Relaxed surfaces of MnCu4Sn (F-43m)

Miller indices refer to the conventional cell with roughly a = 6.9 Å. A slab's termination, or an adsorbate's site, needn't be the most stable one. Unless it was free, the lattice is the bulk crystal's, which may come from another functional.

A (111) slab (8 Cu, 2 Mn and 2 Sn atoms, net moment 0.1 μB), relaxed in RPBE with the first 6 atoms held:
12
Lattice="4.9962 0 0 -2.4981 4.3268 0 0 0 20.9443" pbc="T T F"
Cu 0 1.449 9.704
Cu -1.243 3.602 9.704
Cu 1.243 3.602 9.704
Sn 2.498 1.442 11.24
Cu 0 0 11.767
Mn 0 2.885 12.271
Sn 0 0 7.24
Cu 0 2.885 7.593
Mn 2.498 1.442 8.184
Cu 1.256 0.725 13.74
Cu 3.74 0.725 13.74
Cu 2.498 2.876 13.74

A (111) slab with H added as an adsorbate (8 Cu, 1 H, 2 Mn and 2 Sn atoms, net moment 0.5 μB), relaxed in RPBE with the first 6 atoms held:
13
Lattice="4.9962 0 0 -2.4981 4.3268 0 0 0 20.9443" pbc="T T F"
Sn 0 0 5.99
Cu 0 2.885 6.343
Mn 2.498 1.442 6.934
Cu 0 1.449 8.454
Cu -1.243 3.602 8.454
Cu 1.243 3.602 8.454
Sn 2.498 1.442 9.925
Cu 0 0 10.583
Mn 0 2.884 11.05
Cu 1.257 0.726 12.568
Cu 3.739 0.726 12.568
Cu 2.498 2.875 12.568
H 2.498 1.441 13.553

A (111) slab (8 Cu, 2 Mn and 2 Sn atoms), relaxed in RPBE with the first 6 atoms held:
12
Lattice="4.9962 0 0 -2.4981 4.3268 0 0 0 20.9443" pbc="T T F"
Sn 0 0 5.99
Cu 0 2.885 6.343
Mn 2.498 1.442 6.934
Cu 0 1.449 8.454
Cu -1.243 3.602 8.454
Cu 1.243 3.602 8.454
Sn 2.498 1.442 9.954
Cu 0 0 10.495
Mn 0 2.885 11.17
Cu 1.256 0.725 12.479
Cu 3.74 0.725 12.479
Cu 2.498 2.877 12.479
